Relaxed structures from a DFT study of these cases:
- an O vacancy with 2 N in place of 2 O beside it near the interface of amorphous Al2O3 on bixbyite In2O3(001)
- an O vacancy near the interface of amorphous Al2O3 on bixbyite In2O3(001)

They can include metastable forms and reference structures, such as a clean host or a free molecule. Learned potentials proposed many of the starting structures, and made any amorphous part.

A periodic cell (Al44In48N2O135, charge +2), relaxed in r2SCAN:
229
Lattice="10.1571 0 0 0 10.1571 0 0 0 26.5713" pbc="T T T"
O 8.81 6.385 0
O 6.497 4.086 0.116
O 1.968 4.544 0.292
O 3.883 9.519 0.332
In 2.687 7.818 0.952
In 7.877 2.736 1.113
In 0.085 4.997 1.096
In 7.605 7.801 1.145
In 0.218 9.88 1.062
In 5.296 0.611 1.239
In 2.707 2.811 1.243
In 5.355 5.474 1.272
O 9.316 1.282 2.091
O 1.207 6.477 2.132
O 6.308 9.137 2.135
O 4.207 4.066 2.229
O 4.008 6.83 2.339
O 1.722 9.208 2.405
O 3.667 1.367 2.543
O 8.739 4.166 2.484
O 6.801 6.379 2.531
O 9.077 8.702 2.467
O 6.508 1.779 2.62
O 1.372 3.664 2.689
In 7.825 0.157 3.314
In 2.66 5.277 3.303
In 0.478 7.793 3.635
In 9.976 2.7 3.675
In 5.521 7.792 3.663
In 4.919 2.705 3.755
In 2.666 0.181 3.98
In 7.788 5.25 4.055
O 1.346 1.72 4.828
O 6.441 3.699 4.836
O 9.108 6.834 4.796
O 4.005 8.755 4.754
O 8.741 1.289 4.873
O 3.653 4.163 4.906
O 1.728 6.377 4.871
O 6.795 9.22 4.854
O 6.319 6.461 5.239
O 1.249 9.13 5.203
O 4.105 1.361 5.277
O 9.198 4.048 5.26
In 0.151 0.509 6.205
In 2.683 2.722 6.204
In 7.774 2.708 6.217
In 5.219 4.915 6.224
In 0.157 5.602 6.191
In 2.67 7.799 6.187
In 7.756 7.798 6.191
In 5.233 9.988 6.189
O 6.338 1.372 7.204
O 1.251 4.056 7.193
O 4.096 6.457 7.171
O 9.183 9.136 7.178
O 8.73 6.365 7.549
O 3.647 9.22 7.537
O 1.714 1.297 7.576
O 9.101 1.739 7.65
O 6.79 4.124 7.574
O 1.337 6.831 7.629
O 6.42 8.771 7.62
O 4.02 3.675 7.675
In 7.754 0.175 8.393
In 2.672 5.256 8.372
In 0.487 2.707 8.735
In 4.868 7.806 8.701
In 9.944 7.787 8.718
In 5.571 2.703 8.76
In 2.689 0.178 9.076
In 7.771 5.237 9.073
O 6.413 6.824 9.801
O 1.323 8.768 9.848
O 4.04 1.725 9.921
O 9.105 3.642 9.912
O 3.622 6.389 9.912
O 8.723 9.219 9.94
O 6.79 1.258 9.995
O 1.71 4.151 9.953
O 1.249 1.369 10.347
O 6.374 4.038 10.344
O 9.173 6.434 10.326
O 4.104 9.148 10.323
In 2.681 2.717 11.246
In 5.211 5.619 11.175
In 2.659 7.813 11.222
In 7.732 7.805 11.236
In 5.211 0.501 11.338
In 7.763 2.663 11.299
In 0.129 4.886 11.251
In 0.13 9.974 11.267
O 4.123 4.089 12.162
O 1.22 6.427 12.278
O 6.329 9.112 12.284
O 9.193 1.337 12.38
O 6.731 6.398 12.537
O 3.963 6.84 12.622
O 1.697 9.195 12.618
O 1.332 3.649 12.693
O 8.761 4.063 12.71
O 9.13 8.733 12.675
O 3.625 1.408 12.759
O 6.429 1.736 12.791
In 2.674 5.287 13.35
In 7.744 0.033 13.464
In 4.854 2.852 13.75
In 10.073 2.655 13.829
In 0.506 7.72 13.815
In 5.418 7.646 13.853
In 7.78 5.32 13.989
In 2.651 0.119 14.144
O 8.993 6.83 14.741
O 3.474 4.094 14.839
N 4.41 9.425 14.797
O 6.128 5.842 15.138
O 7.076 8.83 15.069
O 8.823 1.034 15.166
O 1.313 1.596 15.21
O 6.384 3.146 15.218
O 1.991 6.394 15.191
O 1.24 9.068 15.372
O 9.002 3.714 15.525
N 4.145 8.147 15.8
Al 7.835 2.362 15.854
Al 0.064 0.116 16.127
Al 8.253 7.795 16.07
Al 5.656 9.101 16.166
Al 5.975 4.554 16.316
Al 2.844 5.001 16.267
Al 2.433 7.684 16.446
O 1.219 4.17 16.473
Al 1.469 2.444 16.801
Al 9.702 4.792 16.827
O 9.234 9.02 16.922
O 4.483 4.061 17.094
O 9.313 6.493 17.244
O 6.932 7.642 17.311
O 7.4 4.743 17.432
O 7.382 2.023 17.499
O 0.533 1.133 17.556
O 2.911 6.204 17.578
O 5.677 9.925 17.65
O 1.525 8.418 17.926
O 2.34 2.863 18.345
Al 7.722 6.334 18.334
O 9.628 3.914 18.434
Al 9.928 8.124 18.394
Al 4.101 3.235 18.579
Al 6.545 0.883 18.715
Al 7.906 3.307 18.663
Al 5.921 8.298 18.777
O 4.184 8.033 19.044
Al 0.773 0.76 19.314
O 4.958 1.829 19.325
Al 2.619 8.747 19.331
Al 1.01 3.67 19.4
Al 3.285 6.227 19.392
O 6.356 6.646 19.438
O 8.932 7.067 19.562
O 9.813 9.557 19.613
O 2.475 0.311 19.69
O 4.177 4.585 19.678
O 6.899 9.529 19.692
O 6.774 4.016 19.766
O 7.75 1.755 19.895
O 1.761 5.028 20.137
O 0.34 2.226 20.211
O 2.094 7.399 20.302
Al 5.96 5.423 20.66
Al 8.346 9.722 20.724
Al 3.962 1.042 20.765
Al 6.47 2.676 20.969
O 4.329 6.328 21.2
Al 8.587 6.788 21.321
O 3.11 2.513 21.478
Al 3.742 4.263 21.46
Al 9.264 2.316 21.587
Al 1.646 6.22 21.64
O 5.571 1.281 21.708
O 7.326 5.7 21.802
O 3.744 9.555 21.751
O 5.448 4.012 21.852
O 7.927 8.371 21.864
O 9.16 0.573 21.991
O 7.766 2.996 22.126
O 10.064 6.142 22.054
Al 4 7.769 22.2
O 0.147 3.434 22.502
O 2.465 4.722 22.591
Al 1.827 2.903 22.799
O 1.486 1.02 22.912
O 2.412 7.394 22.859
Al 6.966 4.281 23.142
Al 2.935 0.052 23.188
Al 0.01 0.121 23.407
Al 6.948 8.324 23.397
Al 5.748 1.231 23.475
Al 9.982 4.982 23.452
O 5.224 7.784 23.498
O 0.113 8.617 23.948
O 6.915 10.066 23.981
O 4.114 0.983 24.093
O 6.183 2.771 24.17
O 8.455 4.7 24.214
O 6.143 5.439 24.203
O 7.959 7.406 24.475
Al 1.769 7.755 24.547
O 1.659 3.224 24.578
O 0.886 5.92 24.581
O 2.504 9.406 24.64
O 9.498 1.118 24.761
Al 4.843 6.406 24.91
Al 2.338 4.931 25.202
O 4.11 4.628 25.279
Al 7.502 5.822 25.314
Al 7.939 0.408 25.379
Al 9.462 7.821 25.41
O 3.147 6.859 25.463
Al 0.482 2.31 25.568
Al 5.278 3.32 25.577
Al 3.242 0.525 25.741
O 6.026 6.786 26.312
O 0.895 8.128 26.318
O 8.627 9.206 26.31
O 4.231 2.055 26.424
O 1.605 1.222 26.51
O 6.949 1.225 26.515
O 9.601 3.27 26.562

A periodic cell (Al44In48N2O135, charge +2, net moment 2 μB), relaxed in r2SCAN:
229
Lattice="10.1571 0 0 0 10.1571 0 0 0 26.5713" pbc="T T T"
O 6.694 4.106 0.07
O 2.115 4.522 0.14
O 3.893 9.344 0.32
In 0.182 4.93 1.003
In 2.621 7.73 0.982
In 0.206 9.806 1.071
In 7.946 2.699 1.172
In 2.746 2.762 1.175
In 5.296 5.396 1.168
In 7.618 7.711 1.172
In 5.254 0.496 1.296
O 9.311 1.221 2.099
O 1.198 6.406 2.12
O 6.322 9.07 2.139
O 4.241 3.977 2.201
O 3.984 6.745 2.306
O 1.701 9.135 2.416
O 3.647 1.297 2.548
O 8.798 4.148 2.487
O 6.745 6.29 2.5
O 9.073 8.64 2.471
O 6.507 1.717 2.598
O 1.389 3.613 2.591
In 7.824 0.106 3.347
In 2.662 5.211 3.307
In 9.993 2.689 3.684
In 0.463 7.729 3.658
In 5.492 7.722 3.661
In 4.912 2.648 3.765
In 2.636 0.14 4.001
In 7.77 5.209 4.044
O 3.978 8.702 4.745
O 1.332 1.704 4.828
O 6.424 3.66 4.836
O 9.073 6.804 4.807
O 8.73 1.274 4.876
O 3.638 4.116 4.892
O 1.706 6.332 4.865
O 6.76 9.18 4.855
O 6.295 6.422 5.231
O 1.214 9.105 5.21
O 4.076 1.323 5.284
O 9.182 4.023 5.263
In 0.119 0.492 6.234
In 2.656 2.698 6.233
In 7.75 2.693 6.241
In 5.19 4.892 6.239
In 0.116 5.583 6.224
In 2.635 7.769 6.208
In 7.717 7.774 6.215
In 5.199 9.953 6.21
O 6.3 1.357 7.217
O 1.221 4.041 7.208
O 4.061 6.436 7.192
O 9.132 9.128 7.194
O 3.597 9.206 7.538
O 1.664 1.292 7.585
O 6.757 4.119 7.587
O 8.681 6.353 7.571
O 1.285 6.821 7.64
O 6.372 8.746 7.636
O 9.063 1.732 7.673
O 3.986 3.667 7.674
In 7.697 0.177 8.43
In 2.63 5.246 8.411
In 4.809 7.799 8.744
In 0.429 2.721 8.778
In 5.531 2.704 8.786
In 9.882 7.784 8.756
In 2.637 0.18 9.091
In 7.701 5.261 9.117
O 3.976 1.742 9.917
O 9.035 3.672 9.948
O 6.339 6.837 9.869
O 1.253 8.787 9.853
O 6.737 1.288 10.036
O 1.641 4.162 9.979
O 3.556 6.389 9.954
O 8.641 9.219 9.964
O 4.043 9.16 10.323
O 1.205 1.388 10.358
O 6.297 4.074 10.354
O 9.095 6.467 10.368
In 2.585 7.836 11.249
In 2.647 2.724 11.293
In 0.058 4.912 11.297
In 5.141 5.615 11.278
In 7.625 7.835 11.308
In 0.052 10.023 11.277
In 5.133 0.535 11.357
In 7.665 2.754 11.373
O 4.061 4.042 12.222
O 1.111 6.465 12.345
O 9.118 1.429 12.352
O 6.183 9.141 12.39
O 6.654 6.427 12.632
O 1.607 9.2 12.61
O 1.309 3.692 12.719
O 3.913 6.902 12.654
O 9.001 8.851 12.68
O 3.568 1.3 12.766
O 6.312 1.807 12.836
O 8.707 4.165 12.792
In 2.625 5.334 13.362
In 7.641 0.198 13.452
In 10.055 2.699 13.849
In 0.319 7.776 13.83
In 4.699 2.742 14.012
In 5.326 7.708 13.997
In 7.722 5.415 14.137
In 2.623 0.031 14.171
O 3.702 4.416 14.831
O 8.674 7.19 14.802
O 8.797 1.189 15.145
O 1.264 1.548 15.079
O 6.551 3.438 15.145
O 6.638 9.366 15.146
O 1.959 6.436 15.226
O 6.06 6.099 15.291
N 3.862 8.774 15.349
O 1.091 9.08 15.311
O 9.182 3.853 15.585
N 3.938 1.478 15.849
Al 7.922 2.577 15.873
Al 7.907 8.314 15.972
Al 0.078 0.256 16.067
Al 5.031 10.013 16.065
Al 5.996 4.699 16.349
Al 2.984 5.093 16.293
Al 2.408 7.836 16.273
O 1.534 4.046 16.517
Al 2.049 2.246 16.666
Al 10.058 4.76 16.9
O 9.176 9.178 16.874
O 4.559 4.075 17.121
O 9.632 6.427 17.337
O 7.08 7.668 17.336
O 7.452 4.769 17.43
O 0.809 1.129 17.472
O 7.432 2.095 17.477
O 3.227 6.394 17.469
O 5.703 9.971 17.642
O 1.565 8.472 17.79
Al 7.828 6.339 18.25
Al 9.95 8.089 18.216
O 2.492 2.814 18.467
O 9.77 3.919 18.506
Al 4.207 3.261 18.611
Al 6.029 8.36 18.641
Al 6.647 0.917 18.683
Al 8.003 3.364 18.656
O 4.287 8.192 19.009
Al 0.866 0.737 19.225
Al 2.631 8.723 19.194
Al 3.761 6.424 19.273
O 6.303 6.6 19.309
O 5.084 1.875 19.376
Al 1.149 3.553 19.48
O 8.898 7.108 19.541
O 9.916 9.516 19.536
O 7.013 9.542 19.611
O 2.548 0.254 19.662
O 4.21 4.654 19.673
O 6.831 4.022 19.757
O 7.842 1.779 19.871
O 2.17 7.23 20.02
O 0.394 2.126 20.22
O 1.854 4.713 20.608
Al 5.955 5.391 20.609
Al 8.451 9.67 20.644
Al 3.988 0.995 20.734
Al 6.471 2.641 20.908
O 4.437 6.433 21.13
Al 8.517 6.766 21.257
Al 1.537 6.31 21.401
Al 9.273 2.278 21.546
O 3.11 2.411 21.481
Al 3.635 4.209 21.474
O 5.603 1.216 21.687
O 3.752 9.511 21.749
O 5.417 3.978 21.795
O 7.241 5.732 21.83
O 7.957 8.365 21.83
O 9.166 0.529 21.967
O 10.009 6.107 21.958
O 7.773 2.999 22.084
Al 4.008 7.761 22.168
O 0.19 3.362 22.547
O 2.356 7.308 22.68
O 1.481 0.915 22.941
Al 1.882 2.785 22.877
O 2.815 4.446 23.043
Al 6.867 4.227 23.094
Al 2.94 10.141 23.176
Al 10.14 0.051 23.384
Al 5.743 1.16 23.434
Al 9.911 4.934 23.377
Al 7.013 8.315 23.352
O 5.262 7.821 23.47
O 0.082 8.537 23.93
O 6.929 10.024 23.984
O 4.129 0.874 24.113
O 6.196 2.698 24.126
O 8.359 4.68 24.154
O 5.947 5.329 24.271
Al 1.742 7.586 24.443
O 0.878 5.804 24.477
O 7.895 7.316 24.477
O 2.56 9.219 24.581
O 1.712 2.997 24.654
O 9.486 1.033 24.765
Al 2.477 4.768 24.924
Al 4.938 6.664 24.857
O 3.204 6.64 25.202
Al 7.915 0.39 25.386
Al 7.456 5.679 25.378
Al 9.424 7.753 25.394
Al 0.5 2.163 25.582
O 4.29 4.356 25.587
Al 3.246 0.355 25.729
Al 5.537 2.996 25.722
O 6.03 6.799 26.312
O 0.906 7.995 26.269
O 8.598 9.168 26.317
O 6.879 1.341 26.422
O 1.611 1.052 26.523
O 4.271 1.865 26.469
O 9.667 3.185 26.568
O 8.812 6.316 26.555

A periodic cell (Al44In48N2O135, charge +3, net moment 1 μB), relaxed in r2SCAN:
229
Lattice="10.1571 0 0 0 10.1571 0 0 0 26.5713" pbc="T T T"
O 6.515 4.119 0.093
O 1.974 4.56 0.308
O 3.889 9.531 0.325
In 2.693 7.832 0.956
In 7.885 2.756 1.106
In 0.087 5.018 1.091
In 7.61 7.813 1.148
In 0.223 9.89 1.061
In 5.303 0.62 1.232
In 2.715 2.819 1.246
In 5.358 5.485 1.267
O 9.322 1.295 2.082
O 1.216 6.488 2.131
O 6.314 9.148 2.135
O 4.223 4.071 2.225
O 4.016 6.838 2.339
O 1.73 9.218 2.404
O 3.681 1.373 2.541
O 8.754 4.175 2.48
O 6.809 6.384 2.528
O 9.086 8.711 2.466
O 6.522 1.79 2.612
O 1.388 3.669 2.697
In 7.834 0.166 3.305
In 2.674 5.281 3.294
In 0.49 7.8 3.63
In 4.934 2.709 3.747
In 9.992 2.699 3.666
In 5.535 7.793 3.657
In 2.685 0.181 3.973
In 7.803 5.25 4.047
O 1.363 1.717 4.825
O 6.46 3.696 4.833
O 9.129 6.829 4.79
O 4.026 8.755 4.755
O 8.76 1.284 4.868
O 3.671 4.163 4.905
O 1.747 6.375 4.866
O 6.816 9.219 4.851
O 6.338 6.46 5.238
O 1.274 9.125 5.202
O 4.128 1.359 5.275
O 9.216 4.043 5.254
In 0.174 0.505 6.191
In 2.705 2.716 6.191
In 7.797 2.701 6.204
In 5.242 4.908 6.212
In 0.183 5.592 6.172
In 2.696 7.79 6.175
In 7.78 7.793 6.176
In 5.257 9.984 6.178
O 6.363 1.362 7.204
O 1.273 4.047 7.189
O 4.12 6.445 7.168
O 9.212 9.128 7.17
O 8.761 6.358 7.539
O 3.679 9.206 7.538
O 1.743 1.286 7.577
O 9.126 1.731 7.645
O 6.812 4.112 7.568
O 1.373 6.818 7.623
O 6.452 8.763 7.618
O 4.043 3.659 7.677
In 7.786 0.163 8.373
In 2.697 5.239 8.358
In 0.519 2.692 8.719
In 5.596 2.688 8.742
In 4.903 7.79 8.68
In 9.984 7.777 8.69
In 7.815 5.214 9.048
In 2.721 0.161 9.064
O 6.449 6.802 9.788
O 1.359 8.749 9.849
O 4.071 1.71 9.942
O 9.14 3.621 9.907
O 3.655 6.365 9.905
O 8.761 9.207 9.929
O 6.827 1.235 9.994
O 1.746 4.126 9.955
O 1.284 1.346 10.35
O 6.411 4.007 10.332
O 9.228 6.411 10.306
O 4.142 9.129 10.328
In 5.242 5.575 11.129
In 2.699 2.683 11.25
In 0.166 4.859 11.239
In 2.698 7.786 11.203
In 7.796 7.772 11.187
In 5.254 0.491 11.309
In 7.802 2.641 11.284
In 0.167 9.951 11.251
O 4.147 4.055 12.146
O 1.269 6.397 12.27
O 6.368 9.095 12.276
O 9.238 1.311 12.379
O 6.818 6.328 12.483
O 4.026 6.82 12.613
O 1.726 9.154 12.627
O 1.372 3.623 12.702
O 8.798 4.026 12.704
O 9.156 8.706 12.661
O 3.665 1.339 12.835
O 6.46 1.707 12.795
In 2.719 5.272 13.337
In 7.803 0.028 13.444
In 4.871 2.845 13.729
In 5.59 7.627 13.693
In 10.106 2.635 13.828
In 0.53 7.688 13.787
In 7.796 5.254 13.996
In 2.67 0.035 14.168
O 9.038 6.769 14.712
O 3.504 4.106 14.84
O 7.11 8.752 15.016
N 4.316 9.061 14.962
O 6.11 5.896 15.112
O 8.812 1.028 15.169
O 1.333 1.546 15.229
O 6.379 3.194 15.188
O 2.062 6.425 15.193
O 1.208 9.026 15.412
O 8.977 3.707 15.502
Al 7.808 2.362 15.838
Al 0.04 0.108 16.147
Al 8.313 7.725 16.052
N 4.012 8.258 16.068
Al 5.794 8.848 16.248
Al 5.93 4.588 16.293
Al 2.828 5.003 16.272
O 1.193 4.162 16.412
Al 2.265 7.666 16.55
Al 1.439 2.443 16.806
Al 9.678 4.779 16.803
O 9.19 9.011 16.931
O 4.446 4.111 17.102
O 9.245 6.473 17.209
O 6.875 7.638 17.255
O 7.347 4.746 17.408
O 7.332 2.028 17.474
O 0.486 1.145 17.569
O 2.778 6.188 17.62
O 5.676 9.901 17.585
O 1.434 8.443 18.003
O 2.295 2.897 18.34
Al 7.678 6.324 18.319
O 9.595 3.914 18.406
Al 9.847 8.203 18.465
Al 4.061 3.256 18.582
Al 7.869 3.294 18.649
Al 6.472 0.881 18.683
Al 5.847 8.305 18.834
O 4.113 8.052 19.036
Al 0.715 0.797 19.341
O 4.892 1.816 19.285
Al 0.968 3.702 19.404
Al 3.194 6.219 19.425
O 6.301 6.646 19.396
Al 2.566 8.773 19.395
O 8.874 7.085 19.544
O 9.721 9.621 19.636
O 2.41 0.341 19.713
O 6.743 4.02 19.746
O 4.132 4.595 19.69
O 6.804 9.54 19.706
O 7.678 1.722 19.871
O 1.712 5.056 20.148
O 0.29 2.273 20.23
O 2.048 7.416 20.345
Al 5.932 5.439 20.651
Al 8.248 9.829 20.744
Al 3.938 1.063 20.771
Al 6.47 2.691 20.97
O 4.309 6.351 21.197
Al 8.561 6.839 21.329
O 3.1 2.532 21.49
Al 3.736 4.273 21.479
O 5.558 1.303 21.7
Al 9.294 2.36 21.665
Al 1.62 6.239 21.686
O 3.718 9.568 21.738
O 5.444 4.031 21.844
O 7.3 5.739 21.775
O 7.889 8.424 21.856
O 9.13 0.619 22.017
O 7.773 3.044 22.099
O 10.031 6.174 22.068
Al 3.986 7.783 22.215
O 0.16 3.472 22.56
O 2.464 4.744 22.599
Al 1.839 2.924 22.833
O 1.467 1.037 22.903
O 2.402 7.412 22.883
Al 6.948 4.313 23.136
Al 2.915 0.065 23.188
Al 10.155 0.133 23.416
Al 6.931 8.351 23.407
Al 5.733 1.251 23.475
Al 9.954 5.022 23.476
O 5.207 7.819 23.506
O 0.101 8.628 23.948
O 6.904 10.095 23.983
O 4.099 1 24.081
O 6.17 2.798 24.151
O 8.426 4.721 24.213
O 6.124 5.475 24.186
O 7.948 7.423 24.469
O 1.699 3.22 24.605
O 0.885 5.925 24.589
Al 1.759 7.776 24.57
O 2.487 9.431 24.645
O 9.5 1.136 24.768
Al 4.833 6.431 24.919
Al 2.343 4.944 25.22
O 4.116 4.652 25.297
Al 7.477 5.837 25.322
Al 7.936 0.43 25.382
Al 9.445 7.84 25.413
O 3.139 6.878 25.475
Al 0.493 2.322 25.58
Al 5.282 3.337 25.577
Al 3.24 0.542 25.743
O 6.021 6.806 26.312
O 0.886 8.14 26.318
O 8.617 9.225 26.311
O 4.236 2.068 26.419
O 1.607 1.231 26.524
O 6.942 1.259 26.504
O 9.607 3.295 26.552
O 8.804 6.402 26.565

A periodic cell (Al44In48N2O135, charge +4), relaxed in r2SCAN:
229
Lattice="10.1571 0 0 0 10.1571 0 0 0 26.5713" pbc="T T T"
O 6.575 4.175 0.042
O 8.838 6.432 0.02
O 2.013 4.59 0.343
O 3.904 9.556 0.307
In 2.711 7.859 0.968
In 7.913 2.778 1.096
In 0.11 5.027 1.123
In 0.244 9.92 1.076
In 5.326 0.637 1.214
In 7.633 7.825 1.17
In 2.738 2.826 1.26
In 5.377 5.492 1.267
O 9.325 1.31 2.067
O 1.236 6.505 2.131
O 6.319 9.157 2.125
O 4.254 4.072 2.223
O 4.028 6.839 2.327
O 1.741 9.224 2.4
O 3.693 1.363 2.531
O 8.763 4.177 2.478
O 6.823 6.384 2.529
O 9.101 8.726 2.475
O 6.538 1.798 2.586
O 1.393 3.67 2.698
In 7.827 0.162 3.302
In 2.69 5.277 3.293
In 0.484 7.784 3.636
In 4.938 2.684 3.743
In 9.999 2.686 3.669
In 5.54 7.782 3.655
In 2.698 0.157 3.972
In 7.79 5.222 4.049
O 1.356 1.674 4.808
O 6.457 3.66 4.828
O 9.121 6.797 4.784
O 4.015 8.716 4.751
O 6.811 9.191 4.848
O 8.76 1.253 4.855
O 3.662 4.124 4.891
O 1.734 6.337 4.861
O 6.32 6.422 5.228
O 1.271 9.086 5.197
O 4.13 1.319 5.265
O 9.197 4.003 5.25
In 0.156 0.447 6.175
In 7.78 2.648 6.197
In 2.693 2.664 6.173
In 5.227 4.864 6.202
In 0.167 5.546 6.162
In 2.68 7.739 6.171
In 7.761 7.744 6.169
In 5.241 9.932 6.18
O 6.353 1.298 7.197
O 1.248 3.98 7.163
O 4.097 6.385 7.157
O 9.198 9.063 7.176
O 8.724 6.291 7.529
O 3.663 9.14 7.53
O 1.727 1.215 7.557
O 9.101 1.652 7.621
O 6.777 4.045 7.557
O 1.344 6.754 7.618
O 6.431 8.693 7.622
O 4.02 3.596 7.657
In 2.664 5.158 8.328
In 7.775 0.085 8.369
In 0.497 2.606 8.684
In 5.559 2.616 8.722
In 4.877 7.716 8.674
In 9.934 7.693 8.688
In 2.669 0.062 9.044
In 7.776 5.134 9.032
O 9.103 3.517 9.85
O 6.404 6.715 9.807
O 1.307 8.652 9.836
O 4.03 1.608 9.897
O 1.718 4.014 9.929
O 3.617 6.26 9.872
O 6.791 1.139 9.967
O 8.721 9.121 9.974
O 1.215 1.228 10.339
O 6.387 3.926 10.329
O 9.169 6.31 10.303
O 4.08 9.023 10.324
In 5.192 5.484 11.121
In 2.62 7.637 11.146
In 2.645 2.537 11.22
In 7.784 2.518 11.228
In 0.138 4.74 11.181
In 7.743 7.657 11.203
In 5.207 0.401 11.261
In 0.149 9.821 11.291
O 4.08 3.931 12.075
O 6.33 9.008 12.248
O 1.165 6.267 12.265
O 9.218 1.154 12.466
O 8.826 3.858 12.59
O 6.701 6.269 12.575
O 3.976 6.703 12.56
O 1.678 8.957 12.632
O 6.399 1.656 12.732
O 1.375 3.489 12.691
O 9.1 8.515 12.725
O 3.609 1.156 12.822
In 2.67 5.159 13.254
In 7.729 10.083 13.395
In 4.776 2.718 13.648
In 10.141 2.515 13.83
In 7.68 4.973 13.809
In 0.443 7.55 13.825
In 5.406 7.696 13.762
In 3.178 9.49 13.969
O 3.609 4.137 14.788
O 6.378 3.526 14.927
O 8.948 6.22 14.986
O 7.206 8.503 14.982
O 2.037 6.4 15.082
O 7.909 0.843 15.301
O 5.982 6.154 15.27
O 8.968 3.521 15.419
O 0.861 1.472 15.465
O 1.297 8.836 15.452
Al 7.59 2.473 15.744
Al 7.486 6.951 15.883
N 4.243 1.298 16.027
Al 2.794 4.977 16.142
O 1.139 4.223 16.154
Al 5.874 4.669 16.258
Al 9.639 5.058 16.444
Al 7.562 9.562 16.4
Al 0.546 10.107 16.496
Al 1.582 7.374 16.611
N 3.477 0.937 16.722
Al 0.962 2.614 16.899
O 7.569 5.319 17.015
O 9.207 9.276 16.997
O 4.439 4.201 17.132
O 10.148 6.679 17.202
O 6.266 0.003 17.384
O 6.97 2.632 17.37
O 7.186 7.794 17.445
O 2.724 6.236 17.479
O 0.528 1.16 17.829
O 1.405 8.668 17.99
O 9.616 3.857 18.085
O 2.129 3.129 18.277
Al 9.784 8.178 18.403
Al 6.419 1.209 18.648
Al 3.891 3.34 18.576
Al 7.895 3.563 18.578
Al 7.444 6.392 18.622
Al 5.959 8.685 18.68
O 4.263 8.908 18.657
Al 2.709 5.984 19.209
O 4.79 1.931 19.256
Al 0.784 3.758 19.34
Al 2.698 8.91 19.276
O 7.068 4.826 19.426
Al 0.681 0.79 19.543
O 8.863 7.069 19.541
O 6.127 7.109 19.577
O 7.516 2.212 19.702
O 3.855 4.699 19.686
O 9.721 9.557 19.737
O 6.865 9.89 19.731
O 2.366 0.401 19.896
O 1.298 5.24 20.006
O 2.4 7.415 20.219
O 0.195 2.364 20.261
Al 3.941 1.096 20.791
Al 6.019 5.744 20.76
Al 8.274 9.758 20.806
Al 6.508 2.662 21.092
Al 8.646 6.883 21.362
O 5.591 4.079 21.55
Al 3.862 4.423 21.505
O 4.489 6.285 21.543
O 3.213 2.616 21.565
O 5.599 1.31 21.721
Al 1.664 6.348 21.671
Al 9.371 2.422 21.777
O 3.798 9.606 21.783
O 7.401 5.807 21.863
O 7.887 8.422 21.89
O 9.123 0.671 22.008
O 7.84 3.115 22.101
O 10.102 6.286 22.116
Al 4.049 7.83 22.271
O 2.433 4.834 22.43
O 0.211 3.55 22.624
Al 1.909 3.011 22.821
O 2.402 7.527 22.841
O 1.478 1.095 22.864
Al 2.928 0.109 23.183
Al 7.056 4.389 23.162
Al 0.032 0.17 23.425
Al 5.744 1.258 23.509
Al 10.021 5.105 23.512
Al 6.955 8.381 23.47
O 5.23 7.908 23.608
O 0.096 8.668 23.951
O 6.955 10.139 23.989
O 4.114 1.028 24.097
O 6.155 2.869 24.07
O 8.491 4.769 24.243
O 6.164 5.516 24.174
O 7.974 7.445 24.511
O 1.781 3.294 24.596
O 0.956 5.984 24.604
Al 1.775 7.827 24.573
O 2.463 9.496 24.64
O 9.538 1.2 24.75
Al 4.879 6.486 24.926
O 4.158 4.702 25.288
Al 2.395 5.019 25.283
Al 7.986 0.478 25.389
Al 7.497 5.845 25.375
Al 9.463 7.881 25.442
O 3.169 6.92 25.462
Al 0.55 2.386 25.565
Al 5.316 3.373 25.559
Al 3.254 0.582 25.745
O 6.05 6.826 26.327
O 0.912 8.178 26.317
O 8.645 9.277 26.328
O 4.27 2.111 26.413
O 1.638 1.281 26.515
O 6.948 1.33 26.452
O 9.644 3.334 26.54
